Relaxed structures: GaSb/In0.625Al0.1875Ga0.1875As0.75Sb0.25 on GaSb(001)

Each layer is strained to the substrate's lattice, and an alloy is one quasirandom cell.

Bulk In0.625Al0.1875Ga0.1875As0.75Sb0.25, strained in its (001) plane (3 Al, 12 As, 3 Ga, 10 In and 4 Sb atoms), relaxed in r2SCAN+rVV10:
32
Lattice="8.6394 0 0 0 8.6394 0 0 0 11.9036" pbc="T T T"
In 0.107 4.402 0.697
In 4.227 4.368 0.659
Ga 4.292 8.58 0.744
In 0.016 8.57 0.767
As 2.273 8.54 2.179
As 6.358 8.549 2.177
As 2.2 4.414 2.296
Sb 6.452 4.394 2.295
Al 2.286 6.518 3.589
In 2.2 2.118 3.664
Ga 6.329 6.606 3.703
In 6.432 2.024 3.803
Sb 0.021 6.521 4.984
As 4.259 6.596 5.107
As 0.048 2.144 5.194
As 4.258 2.048 5.316
In 4.226 4.38 6.624
Ga 4.208 8.583 6.645
In 0.116 0.027 6.72
In 0.092 4.311 6.697
As 2.277 8.535 8.193
Sb 6.38 8.561 8.169
As 2.191 4.41 8.304
Sb 6.452 4.396 8.29
Al 2.199 6.52 9.647
In 2.215 2.106 9.676
Al 6.456 6.521 9.827
In 6.444 2.118 9.862
As 0.051 6.519 10.988
As 4.279 6.593 11.095
As 0.059 2.14 11.224
As 4.271 2.037 11.322

A superlattice of the two layers (4 Al, 18 As, 29 Ga, 15 In and 30 Sb atoms), relaxed in r2SCAN:
96
Lattice="8.6394 0 0 0 8.6394 0 0 0 36.1945" pbc="T T T"
Ga 4.325 4.341 0.701
Ga 8.628 4.254 0.721
Ga 4.297 8.62 0.737
Ga 0.013 0.071 0.812
Sb 2.162 4.319 2.239
Sb 2.173 0.004 2.307
Sb 6.458 0.007 2.273
Sb 6.471 4.316 2.252
Ga 2.183 2.178 3.797
Ga 6.452 2.164 3.792
Ga 2.153 6.465 3.79
Ga 6.479 6.477 3.78
Sb 4.319 2.169 5.344
Sb 8.637 2.164 5.298
Sb 4.319 6.473 5.312
Sb 8.634 6.476 5.313
Ga 0 0.003 6.833
Ga 8.638 4.316 6.835
Ga 4.318 8.633 6.847
Ga 4.321 4.328 6.855
Sb 2.155 4.323 8.368
Sb 6.484 4.322 8.367
Sb 2.154 8.635 8.373
Sb 6.484 8.635 8.372
Ga 2.155 2.163 9.893
Ga 6.482 2.165 9.89
Ga 2.153 6.474 9.905
Ga 6.483 6.472 9.901
Sb 4.321 2.165 11.411
Sb 8.636 2.174 11.425
Sb 4.321 6.472 11.426
Sb 8.636 6.463 11.438
Ga 4.328 0.006 12.933
Ga 8.631 0.003 12.926
Ga 0.002 4.314 12.993
Ga 4.317 4.31 12.959
Sb 2.154 0.006 14.431
Sb 6.485 0.008 14.467
Sb 2.179 4.307 14.516
Sb 6.46 4.308 14.509
Ga 2.161 2.113 16.02
Ga 6.474 2.14 16.041
Ga 2.181 6.518 15.982
Ga 6.46 6.495 16.003
Sb 0.01 6.487 17.469
Sb 4.312 6.582 17.539
Sb 4.308 2.04 17.56
Sb 0.008 2.15 17.551
In 4.235 4.316 19.134
In 0.089 4.359 19.248
Ga 4.324 8.626 19.226
In 8.625 8.596 19.275
As 2.279 8.568 20.65
As 6.353 8.579 20.704
As 2.217 4.396 20.792
Sb 6.426 4.382 20.821
Al 2.297 6.526 22.06
In 2.206 2.116 22.19
Ga 6.319 6.615 22.204
In 6.43 2.033 22.35
Sb 0.028 6.528 23.464
As 4.251 6.602 23.608
As 0.054 2.147 23.72
As 4.255 2.05 23.848
In 4.23 4.391 25.142
In 0.119 0.019 25.228
In 0.096 4.329 25.2
Ga 4.205 8.581 25.16
As 2.278 8.534 26.704
Sb 6.379 8.552 26.679
As 2.19 4.416 26.812
Sb 6.458 4.397 26.808
In 2.215 2.107 28.184
Al 2.203 6.522 28.15
Al 6.453 6.522 28.346
In 6.44 2.109 28.376
As 0.06 6.53 29.483
As 4.271 6.59 29.609
As 0.064 2.129 29.731
As 4.264 2.038 29.842
In 0.121 4.409 31.074
In 4.215 4.372 31.089
In 0.033 8.56 31.188
Ga 4.279 8.573 31.166
As 2.274 8.529 32.637
As 6.362 8.531 32.573
As 2.173 4.423 32.719
Sb 6.482 4.413 32.665
In 6.455 2.037 34.133
In 2.183 2.134 34.094
Al 2.281 6.5 34.054
Ga 6.353 6.596 34.109
Sb -0.001 6.53 35.488
As 4.303 6.502 35.526
As 0.007 2.12 35.617
As 4.309 2.145 35.655
